Relaxed structures from a DFT study of an As dangling bond (backed by two Ga and one In) near the interface of Al2O3 on In0.5Ga0.5As(110)

They can include metastable forms and reference structures, such as a clean host or a free molecule. Learned potentials proposed many of the starting structures, and made any amorphous part.

A periodic cell (Al60As54Ga30H3In24O90, charge +3), relaxed in r2SCAN:
261
Lattice="11.849 0 0 0 12.4576 0 0.4713 -0.3127 30.4117" pbc="T T T"
As 1.649 4.041 0.183
As 7.368 8.248 0.175
As 1.695 8.122 0.278
As 7.835 4.136 0.428
As 1.633 12.321 0.361
Ga 3.136 6.032 0.498
Ga 9.102 1.89 0.609
Ga 8.918 6.445 0.638
Ga 8.939 10.039 0.694
As 7.742 12.273 0.801
Ga 2.748 1.984 0.855
Ga 2.755 10.21 0.852
H 8.536 12.298 2.094
In 0.216 4.066 2.377
In 6.136 4.091 2.472
In 6.075 8.143 2.45
In 0.257 8.16 2.459
In 0.162 12.29 2.527
As 4.456 2.058 2.627
As 4.442 6.104 2.616
As 10.425 6.147 2.573
As 10.474 1.976 2.651
As 4.418 10.191 2.663
As 10.426 10.191 2.654
In 5.85 12.335 2.679
As 1.673 4.037 4.607
As 7.634 4.023 4.644
Ga 9.018 6.088 4.632
As 7.609 8.157 4.611
Ga 8.988 1.925 4.66
Ga 3.061 1.968 4.694
Ga 3.108 6.06 4.673
As 1.723 8.142 4.657
Ga 3.054 10.221 4.723
Ga 8.976 10.218 4.659
As 1.713 12.326 4.671
As 7.585 12.317 4.691
In 6.043 4 6.742
In 11.931 4.001 6.69
As 10.322 6.086 6.741
In 6.026 8.139 6.702
In 11.926 8.151 6.688
As 10.33 10.247 6.732
In 11.938 12.318 6.724
As 4.411 1.949 6.781
As 10.316 1.936 6.767
As 4.425 6.072 6.763
As 4.43 10.234 6.78
In 6.01 12.321 6.779
Ga 3.017 1.915 8.836
As 1.633 3.987 8.813
Ga 3.024 6.043 8.8
Ga 8.963 6.047 8.823
As 1.654 8.133 8.786
As 7.597 8.138 8.811
Ga 3.023 10.201 8.815
Ga 8.96 10.212 8.788
As 1.657 12.296 8.828
Ga 8.962 1.906 8.862
As 7.586 3.984 8.875
As 7.595 12.297 8.869
As 4.362 1.911 10.923
In 11.909 3.959 10.922
As 4.388 6.036 10.857
As 10.295 6.039 10.918
In 5.987 8.104 10.884
In 11.907 8.109 10.864
As 4.391 10.194 10.874
As 10.31 10.212 10.855
In 5.952 12.291 10.917
In 11.924 12.287 10.922
As 10.29 1.897 10.974
In 5.991 3.952 10.979
Ga 8.843 10.19 12.843
Ga 3.08 5.977 12.941
As 1.673 8.071 12.922
Ga 3.049 10.144 12.947
Ga 3.063 1.885 13.043
As 1.663 3.937 13
Ga 8.887 5.973 12.973
As 7.549 8.084 12.98
As 1.703 12.249 12.985
As 7.497 12.277 13.03
Ga 8.881 1.886 13.054
As 7.49 3.946 13.142
As 10.238 10.185 14.818
In 11.755 8.048 14.861
As 10.239 5.938 15.027
As 4.396 5.963 15.025
As 4.386 10.102 15.024
In 11.853 12.219 14.977
As 10.329 1.849 15.109
In 11.949 3.95 15.12
In 5.993 8.027 15.104
As 4.425 1.925 15.164
In 5.953 12.219 15.232
In 6.127 3.897 15.465
Ga 2.578 6.33 16.656
Ga 2.679 9.946 16.795
Ga 8.937 10.001 16.908
Ga 2.812 1.998 17.044
As 1.663 12.249 16.971
As 7.958 12.252 16.95
As 1.039 8.169 17.106
Ga 8.962 5.782 17.167
As 7.572 7.9 17.216
As 1.498 4.19 17.307
Ga 9.612 1.977 17.535
As 7.729 3.707 17.642
H 3.47 9.571 18.18
O 10.367 10.084 18.247
O 3.52 6.723 18.257
O 10.947 2.962 18.512
O 3.401 1.537 18.884
O 10.022 5.628 18.895
O 10.414 0.641 18.971
O 4.931 4.184 18.998
Al 10.995 11.481 19.149
Al 11.427 4.585 19.203
Al 2.135 0.22 19.321
Al 3.82 5.437 19.411
Al 3.877 8.058 19.381
O 5.273 9.182 19.518
Al 7.081 8.552 19.62
O 8.088 10.004 19.609
Al 9.799 9.217 19.717
O 0.785 11.293 19.758
O 8.823 7.792 19.869
O 6.305 11.739 19.915
Al 11.209 1.938 20.005
Al 4.056 2.817 19.961
Al 6.362 4.105 20.071
O 2.792 4.206 20.211
O 3.245 11.348 20.166
O 1.127 1.446 20.27
O 5.916 2.396 20.298
Al 9.019 6.155 20.269
O 2.297 8.455 20.275
Al 4.935 10.74 20.305
O 0.697 5.771 20.372
O 4.567 6.717 20.4
O 7.364 5.539 20.477
Al 1.913 10.188 20.506
O 11.332 8.658 20.636
Al 6.344 0.804 20.711
O 10.1 10.863 20.723
Al 8.152 11.296 20.747
O 10.979 3.692 20.795
Al 0.819 7.486 20.858
O 8.079 0.632 21.056
O 6.744 8.043 21.36
Al 1.675 4.699 21.485
Al 5.953 6.397 21.497
O 3.582 2.219 21.633
O 10.688 1.245 21.662
O 5.427 4.588 21.712
Al 1.898 1.874 21.794
O 9.843 6.031 21.878
Al 11.225 10.055 21.949
O 5.3 0.489 22.037
O 1.234 10.057 22.131
O 5.039 10.293 22.055
Al 9.031 1.49 22.219
Al 10.208 4.3 22.267
O 7.789 10.58 22.36
O 1.179 3.285 22.521
Al 6.494 9.33 22.519
O 8.769 3.218 22.61
O 2.658 5.533 22.67
O 0.604 7.151 22.672
O 1.45 0.579 22.941
Al 11.503 0.501 23.044
Al 4.862 2.05 22.951
Al 10.668 7.244 22.996
O 5.239 6.649 23.095
O 10.458 8.972 23.145
Al 4.375 5.084 23.206
Al 4.796 11.689 23.209
O 11.069 11.324 23.284
O 8.962 0.511 23.693
O 11.162 4.478 23.719
Al 2.002 9.731 23.689
O 2.934 8.255 23.787
O 6.479 2.033 23.874
Al 2.012 6.694 23.894
Al 7.983 11.459 23.938
O 4.317 3.499 23.983
O 4.123 0.81 24.111
Al 7.62 3.371 24.105
O 6.173 8.799 24.143
O 3.25 10.96 24.102
O 6.281 11.751 24.18
O 11.209 1.642 24.347
Al 0.493 3.078 24.287
Al 4.573 7.697 24.346
Al 2.388 0.65 24.46
O 6.945 4.821 24.648
O 10.174 6.813 24.624
Al 10.75 10.111 24.58
O 2.098 2.321 24.945
O 3.639 6.104 24.87
O 0.731 9.751 24.891
O 8.898 10.345 24.94
Al 9.538 1.35 25.214
Al 6.031 0.741 25.254
O 8.847 2.986 25.344
Al 11.27 5.424 25.255
O 0.951 6.472 25.378
Al 3.737 2.89 25.532
O 12.111 3.917 25.848
O 7.744 0.531 25.946
Al 6.585 8.58 25.863
Al 3.359 11.078 25.929
O 2.104 -0.126 26.009
O 7.556 7.085 26.055
Al 9.304 7.107 26.149
O 4.853 8.244 26.078
O 5.018 1.865 26.32
Al 6.878 5.386 26.278
O 4.947 11.544 26.31
O 10.807 10.374 26.367
Al 3.824 5.696 26.6
O 3.031 4.073 26.706
Al 0.691 10.002 26.749
O 10.239 5.728 26.758
O 2.553 9.775 26.801
Al 9.008 10.164 26.769
O 10.124 1.476 26.867
O 7.161 9.888 26.901
Al 9.011 3.115 27.144
O 5.405 5.518 27.08
Al 1.226 6.877 27.129
Al 1.364 3.736 27.213
O 9.477 8.437 27.292
O 2.941 7.033 27.427
O 7.758 4.374 27.48
Al 3.783 8.629 27.467
O 12.197 8.336 27.6
Al 1.79 0.402 27.742
Al 7.935 0.397 27.71
Al 5.779 10.793 27.681
O 0.974 2.048 27.797
O 0.538 11.54 27.947
O 0.791 5.326 27.951
O 9.103 11.528 27.974
Al 4.962 1.268 28.071
Al 11.116 1.922 28.229
O 6.299 -0.062 28.294
O 3.385 0.63 28.31
O 8.068 2.046 28.259
O 10.426 3.568 28.317
Al 10.9 5.266 28.335
O 4.767 9.626 28.471
Al 10.696 8.303 28.611
Al 6.963 3.369 28.822
Al 10.756 11.533 28.761
O 5.442 2.628 29.014
O 10.543 6.65 29.363
O 10.727 0.768 29.502
O 10.61 9.862 29.496
H 4.674 5.774 29.771

A periodic cell (Al60As54Ga30H3In24O90, net moment 1 μB), relaxed in r2SCAN:
261
Lattice="11.849 0 0 0 12.4576 0 0.4713 -0.3127 30.4117" pbc="T T T"
As 1.622 4.083 0.163
As 1.606 8.183 0.206
As 7.352 8.264 0.187
As 1.597 12.366 0.333
As 7.814 4.152 0.445
Ga 3.07 6.14 0.501
Ga 9.071 1.911 0.646
Ga 8.894 6.465 0.673
Ga 8.926 10.047 0.723
Ga 2.714 10.244 0.848
As 7.716 12.287 0.804
Ga 2.713 2.031 0.865
H 8.515 12.3 2.091
In 0.2 4.085 2.375
In 6.099 4.116 2.501
In 0.258 8.18 2.455
In 6.045 8.166 2.472
In 0.148 12.309 2.523
As 4.427 2.069 2.622
As 4.417 6.116 2.596
As 10.42 6.162 2.58
As 4.388 10.206 2.64
As 10.465 1.986 2.657
As 10.421 10.199 2.659
In 5.821 12.354 2.697
As 7.635 4.034 4.64
As 1.669 4.054 4.598
Ga 9.008 6.117 4.649
As 1.722 8.155 4.641
As 7.604 8.17 4.607
Ga 8.977 1.949 4.675
Ga 3.043 1.99 4.702
Ga 3.106 6.088 4.675
Ga 3.05 10.243 4.725
Ga 8.966 10.243 4.669
As 1.707 12.334 4.656
As 7.576 12.331 4.683
In 6.04 4.005 6.74
In 11.93 4.008 6.688
As 10.334 6.083 6.742
In 6.025 8.148 6.71
In 11.932 8.157 6.683
As 10.338 10.242 6.725
In 11.942 12.319 6.721
As 4.411 1.946 6.774
As 10.332 1.927 6.762
As 4.429 6.069 6.756
As 4.433 10.233 6.771
In 6.013 12.326 6.788
Ga 3.021 1.93 8.835
As 1.646 3.993 8.806
Ga 3.03 6.061 8.795
Ga 8.975 6.065 8.824
As 1.668 8.143 8.776
As 7.616 8.142 8.803
Ga 3.038 10.217 8.816
Ga 8.977 10.225 8.791
As 1.672 12.299 8.82
Ga 8.98 1.914 8.858
As 7.614 3.982 8.851
As 7.612 12.3 8.862
As 4.419 6.031 10.839
As 4.377 1.902 10.919
In 6.004 3.951 10.934
In 11.923 3.963 10.919
As 10.322 6.042 10.913
In 6.006 8.111 10.877
In 11.926 8.123 10.859
As 4.42 10.193 10.87
As 10.322 10.211 10.859
In 5.977 12.299 10.917
In 11.938 12.285 10.914
As 10.312 1.891 10.972
Ga 3.097 6.01 12.906
As 1.712 8.082 12.906
Ga 3.084 10.162 12.943
Ga 8.86 10.23 12.853
Ga 3.065 1.892 13.031
As 1.698 3.956 12.99
Ga 8.916 6.01 12.966
As 7.574 8.102 12.977
As 1.724 12.242 12.981
As 7.503 12.297 13.046
Ga 8.913 1.889 13.054
As 7.537 3.958 13.076
In 11.799 8.084 14.837
As 10.257 10.163 14.824
As 4.385 6.001 15.014
As 10.296 5.958 15.006
As 4.419 10.131 15.037
In 11.874 12.204 14.969
As 10.411 1.871 15.085
In 11.995 3.967 15.103
In 6.004 8.05 15.09
As 4.419 1.923 15.167
In 5.988 12.253 15.25
In 6.07 3.933 15.293
Ga 2.579 6.373 16.664
Ga 2.727 9.965 16.816
Ga 8.944 10.039 16.886
As 1.701 12.268 16.977
Ga 2.84 2.025 17.071
Ga 8.997 5.864 17.111
As 1.059 8.202 17.105
As 7.894 12.271 17.102
As 7.563 7.928 17.232
As 7.842 3.709 17.336
As 1.508 4.209 17.329
Ga 9.668 1.861 17.46
H 3.489 9.6 18.223
O 3.548 6.749 18.264
O 10.335 10.037 18.276
O 10.909 2.919 18.506
O 3.438 1.563 18.916
O 4.918 4.192 18.898
O 9.993 5.58 18.895
O 10.466 0.589 18.962
Al 11.415 4.546 19.173
Al 10.993 11.422 19.165
Al 2.164 0.231 19.312
Al 6.594 3.991 19.409
Al 3.812 5.422 19.373
Al 3.882 8.021 19.451
O 5.263 9.149 19.604
Al 7.057 8.464 19.679
Al 9.754 9.165 19.735
O 8.046 9.928 19.682
O 0.791 11.26 19.748
O 8.794 7.716 19.901
Al 11.226 1.9 19.988
Al 4.131 2.857 19.988
O 6.307 11.735 19.962
O 6.018 2.435 20.115
O 2.821 4.21 20.219
O 3.251 11.355 20.199
O 1.147 1.43 20.272
Al 8.962 6.065 20.265
O 2.297 8.439 20.315
Al 4.936 10.736 20.329
O 7.301 5.359 20.392
O 0.7 5.763 20.391
O 4.554 6.633 20.431
Al 1.919 10.182 20.511
Al 6.387 0.856 20.66
O 11.301 8.627 20.651
O 10.078 10.835 20.732
O 11.017 3.667 20.782
Al 8.111 11.273 20.754
Al 0.801 7.472 20.877
O 8.113 0.622 21.033
O 6.712 7.913 21.407
Al 1.685 4.684 21.487
Al 5.894 6.172 21.541
O 3.607 2.228 21.626
O 10.708 1.221 21.655
Al 1.931 1.859 21.791
O 9.809 5.987 21.877
Al 11.204 10.036 21.949
O 5.412 0.633 22.049
O 5.287 4.447 21.956
O 1.214 10.053 22.128
O 5.049 10.348 22.09
Al 9.055 1.469 22.214
Al 10.254 4.274 22.258
O 7.753 10.546 22.371
O 1.199 3.26 22.526
Al 6.461 9.266 22.515
O 8.823 3.2 22.607
O 2.581 5.541 22.719
O 0.561 7.172 22.689
O 1.466 0.562 22.933
Al 4.904 2.246 22.944
Al 11.527 0.488 23.039
Al 10.623 7.231 22.992
O 5.182 6.639 23.125
O 10.423 8.965 23.151
Al 4.844 11.809 23.191
Al 4.275 5.098 23.323
O 11.056 11.318 23.279
O 8.945 0.503 23.692
O 11.19 4.471 23.72
Al 1.991 9.769 23.688
O 2.908 8.283 23.808
O 6.504 2.143 23.914
Al 1.955 6.727 23.915
Al 7.971 11.443 23.925
O 4.146 0.875 24.067
Al 7.694 3.434 24.087
O 4.262 3.529 24.125
O 3.207 11.04 24.097
O 6.143 8.803 24.163
O 6.295 11.828 24.207
O 11.204 1.629 24.336
Al 0.513 3.053 24.306
Al 2.428 0.591 24.449
Al 4.543 7.699 24.369
O 7.082 4.904 24.631
O 10.145 6.793 24.623
Al 10.732 10.109 24.578
O 3.572 6.12 24.902
O 0.718 9.764 24.887
O 8.876 10.345 24.945
O 2.076 2.258 24.971
Al 6.108 0.866 25.213
Al 9.538 1.346 25.217
O 8.888 3.001 25.343
Al 11.258 5.409 25.265
O 0.911 6.488 25.4
Al 3.689 2.83 25.606
O 12.117 3.908 25.862
Al 6.56 8.579 25.883
Al 3.332 11.048 25.945
O 2.103 -0.139 26.031
O 7.77 0.588 25.96
O 7.542 7.099 26.095
O 4.835 8.219 26.104
Al 9.292 7.101 26.158
O 5.023 1.827 26.336
Al 6.894 5.387 26.273
O 4.921 11.421 26.329
O 10.788 10.362 26.355
Al 3.791 5.664 26.617
O 2.999 4.042 26.759
O 10.216 5.713 26.762
O 2.526 9.739 26.808
Al 0.667 9.995 26.754
Al 9 10.152 26.777
O 10.134 1.476 26.868
O 7.16 9.873 26.922
O 5.389 5.461 27.017
Al 9.017 3.107 27.147
Al 1.206 6.88 27.152
Al 1.331 3.729 27.269
O 9.474 8.431 27.297
O 2.925 7.009 27.446
O 7.753 4.361 27.479
Al 3.765 8.61 27.498
O 12.168 8.337 27.596
Al 7.934 0.393 27.722
Al 5.764 10.756 27.704
Al 1.781 0.38 27.774
O 0.96 2.028 27.819
O 0.513 11.521 27.941
O 0.759 5.334 27.962
O 9.1 11.524 27.968
Al 4.973 1.241 28.083
Al 11.104 1.908 28.25
O 6.298 -0.085 28.287
O 3.39 0.625 28.294
O 8.079 2.04 28.273
O 10.426 3.562 28.321
Al 10.871 5.267 28.351
O 4.765 9.584 28.507
Al 10.684 8.303 28.631
Al 6.972 3.362 28.839
Al 10.745 11.53 28.785
O 5.455 2.61 29.006
O 10.517 6.653 29.365
O 10.707 0.757 29.512
O 10.592 9.863 29.503
H 4.616 5.831 29.77

A periodic cell (Al60As54Ga30H3In24O90, charge +1), relaxed in r2SCAN:
261
Lattice="11.849 0 0 0 12.4576 0 0.4713 -0.3127 30.4117" pbc="T T T"
As 1.608 4.102 0.164
As 1.595 8.198 0.208
As 7.336 8.275 0.182
As 1.585 12.381 0.337
As 7.803 4.161 0.439
Ga 3.058 6.154 0.503
Ga 9.061 1.918 0.635
Ga 8.881 6.475 0.66
Ga 8.915 10.053 0.717
As 7.709 12.296 0.804
Ga 2.7 2.049 0.859
Ga 2.699 10.26 0.851
H 8.512 12.31 2.089
In 0.184 4.103 2.37
In 6.09 4.134 2.489
In 0.245 8.195 2.451
In 6.035 8.182 2.465
In 0.134 12.323 2.52
As 4.416 2.088 2.619
As 4.405 6.135 2.599
As 10.404 6.181 2.577
As 4.378 10.224 2.643
As 10.453 2.003 2.653
As 10.407 10.214 2.66
In 5.812 12.372 2.686
As 1.659 4.074 4.593
As 7.623 4.055 4.633
Ga 8.998 6.134 4.643
As 1.71 8.176 4.639
As 7.594 8.19 4.603
Ga 3.032 2.008 4.694
Ga 8.967 1.968 4.667
Ga 3.095 6.106 4.675
Ga 3.04 10.261 4.723
Ga 8.956 10.26 4.669
As 1.695 12.354 4.653
As 7.566 12.351 4.677
In 6.034 4.025 6.73
In 11.923 4.029 6.681
As 10.324 6.107 6.739
In 6.021 8.167 6.705
In 11.925 8.177 6.68
As 10.328 10.265 6.729
In 11.936 12.337 6.718
As 4.403 1.968 6.767
As 10.324 1.95 6.757
As 4.421 6.093 6.757
As 4.426 10.255 6.77
In 6.003 12.347 6.778
Ga 3.018 1.944 8.828
As 1.644 4.01 8.797
As 7.603 4.004 8.846
Ga 3.03 6.073 8.797
Ga 8.974 6.078 8.822
As 1.665 8.159 8.772
As 7.61 8.159 8.801
Ga 3.036 10.228 8.816
Ga 8.973 10.238 8.796
As 1.669 12.315 8.814
As 7.608 12.319 8.849
Ga 8.975 1.93 8.852
As 4.409 6.059 10.85
As 4.373 1.928 10.913
In 6.005 3.97 10.937
In 11.93 3.979 10.911
As 10.325 6.057 10.91
In 6.009 8.129 10.879
In 11.932 8.132 10.858
As 4.417 10.214 10.868
As 10.328 10.225 10.859
In 5.974 12.32 10.906
In 11.944 12.296 10.912
As 10.321 1.908 10.956
Ga 3.094 6.01 12.925
As 1.705 8.103 12.911
Ga 8.871 10.221 12.86
Ga 3.079 1.896 13.036
Ga 8.928 1.893 13.041
As 1.698 3.958 12.986
Ga 8.925 6.011 12.965
As 7.577 8.104 12.977
Ga 3.096 10.168 12.951
As 1.731 12.254 12.975
As 7.523 12.303 13.014
As 7.543 3.965 13.076
As 10.245 10.204 14.847
In 11.795 8.1 14.857
As 4.393 6.007 15.018
As 10.298 5.976 15.01
As 4.442 10.148 15.03
In 11.896 12.214 14.981
As 10.421 1.875 15.069
In 11.995 3.98 15.107
In 6.012 8.055 15.093
As 4.439 1.929 15.162
In 6.026 12.264 15.245
In 6.089 3.936 15.303
Ga 2.586 6.359 16.673
Ga 2.751 9.974 16.814
Ga 8.932 10.017 16.928
As 1.724 12.271 16.971
Ga 2.86 2.022 17.078
Ga 9.007 5.849 17.125
As 1.082 8.214 17.103
As 7.941 12.264 17.058
As 7.562 7.909 17.233
As 7.851 3.694 17.344
As 1.511 4.202 17.325
Ga 9.683 1.834 17.47
H 3.515 9.613 18.21
O 3.545 6.74 18.271
O 10.341 10.023 18.282
O 10.92 2.908 18.505
O 3.44 1.559 18.917
O 4.924 4.184 18.898
O 9.999 5.574 18.893
O 10.469 0.579 18.96
Al 11.416 4.537 19.186
Al 10.993 11.411 19.178
Al 2.167 0.223 19.319
Al 6.595 3.98 19.425
Al 3.824 5.414 19.383
Al 3.887 8.011 19.461
O 5.267 9.14 19.599
Al 7.061 8.458 19.686
Al 9.76 9.154 19.747
O 8.054 9.919 19.682
O 0.798 11.254 19.738
O 8.796 7.705 19.892
Al 11.226 1.892 19.997
Al 4.135 2.851 19.998
O 6.312 11.726 19.954
O 6.018 2.423 20.121
O 2.824 4.204 20.217
O 3.254 11.347 20.197
O 1.147 1.422 20.273
Al 8.967 6.057 20.269
O 2.299 8.432 20.311
Al 4.94 10.728 20.328
O 7.309 5.353 20.39
O 0.698 5.748 20.389
O 4.564 6.632 20.431
Al 1.92 10.175 20.514
Al 6.384 0.843 20.668
O 11.306 8.617 20.653
O 10.084 10.825 20.735
O 10.998 3.656 20.783
Al 8.11 11.264 20.758
Al 0.804 7.46 20.882
O 8.111 0.612 21.037
O 6.72 7.905 21.408
Al 1.691 4.675 21.491
Al 5.9 6.17 21.546
O 3.605 2.22 21.632
O 10.705 1.21 21.657
Al 1.927 1.851 21.796
O 5.289 4.452 21.94
O 9.81 5.979 21.878
O 5.397 0.608 22.045
Al 11.207 10.026 21.959
O 1.216 10.046 22.13
O 5.049 10.33 22.085
Al 9.051 1.46 22.22
Al 10.244 4.264 22.266
O 7.755 10.535 22.372
O 1.192 3.254 22.523
Al 6.463 9.256 22.52
O 8.813 3.19 22.613
O 2.587 5.534 22.719
O 0.563 7.158 22.69
O 1.462 0.556 22.937
Al 11.522 0.48 23.046
Al 4.896 2.213 22.957
Al 10.624 7.22 22.998
O 5.184 6.636 23.126
O 10.424 8.954 23.154
Al 4.837 11.784 23.194
Al 4.284 5.088 23.32
O 11.056 11.308 23.284
O 8.945 0.491 23.696
O 11.186 4.464 23.723
Al 1.99 9.758 23.694
O 2.907 8.271 23.809
O 6.496 2.116 23.917
Al 1.958 6.715 23.919
Al 7.969 11.433 23.929
O 4.143 0.856 24.074
Al 7.676 3.416 24.093
O 4.263 3.516 24.118
O 3.211 11.023 24.1
O 6.143 8.795 24.166
O 6.29 11.808 24.203
O 11.199 1.623 24.34
Al 0.507 3.048 24.309
Al 4.542 7.692 24.371
Al 2.422 0.592 24.454
O 7.056 4.886 24.634
O 10.141 6.785 24.626
Al 10.729 10.099 24.584
O 3.576 6.111 24.904
O 0.715 9.755 24.891
O 8.875 10.333 24.948
O 2.075 2.259 24.97
Al 6.087 0.834 25.226
Al 9.53 1.338 25.221
O 8.877 2.992 25.346
Al 11.254 5.402 25.269
O 0.91 6.479 25.401
Al 3.688 2.833 25.608
O 12.111 3.901 25.865
Al 6.559 8.573 25.886
Al 3.336 11.048 25.947
O 2.101 -0.142 26.031
O 7.76 0.572 25.963
O 7.538 7.091 26.094
O 4.832 8.218 26.106
Al 9.287 7.095 26.16
O 5.015 1.825 26.341
Al 6.884 5.38 26.275
O 4.924 11.444 26.328
O 10.786 10.361 26.361
Al 3.789 5.663 26.622
O 2.995 4.041 26.76
O 10.212 5.709 26.766
O 2.526 9.741 26.809
Al 0.666 9.993 26.756
Al 8.995 10.149 26.78
O 10.126 1.471 26.873
O 7.154 9.87 26.923
O 5.385 5.46 27.033
Al 9.009 3.103 27.15
Al 1.202 6.877 27.152
Al 1.327 3.728 27.269
O 9.469 8.427 27.3
O 2.92 7.008 27.449
O 7.747 4.357 27.48
Al 3.761 8.608 27.497
O 12.166 8.334 27.599
Al 7.928 0.389 27.725
Al 5.762 10.758 27.703
Al 1.776 0.38 27.773
O 0.957 2.027 27.822
O 0.511 11.521 27.945
O 0.754 5.332 27.965
O 9.094 11.52 27.974
Al 4.965 1.237 28.087
O 6.294 -0.087 28.296
O 3.383 0.618 28.304
Al 11.1 1.906 28.25
O 8.069 2.038 28.276
O 10.419 3.559 28.326
Al 10.866 5.264 28.354
O 4.757 9.59 28.505
Al 10.68 8.302 28.631
Al 6.959 3.361 28.834
Al 10.74 11.529 28.783
O 5.443 2.607 29.016
O 10.509 6.651 29.37
O 10.699 0.758 29.516
O 10.586 9.862 29.507
H 4.609 5.85 29.778
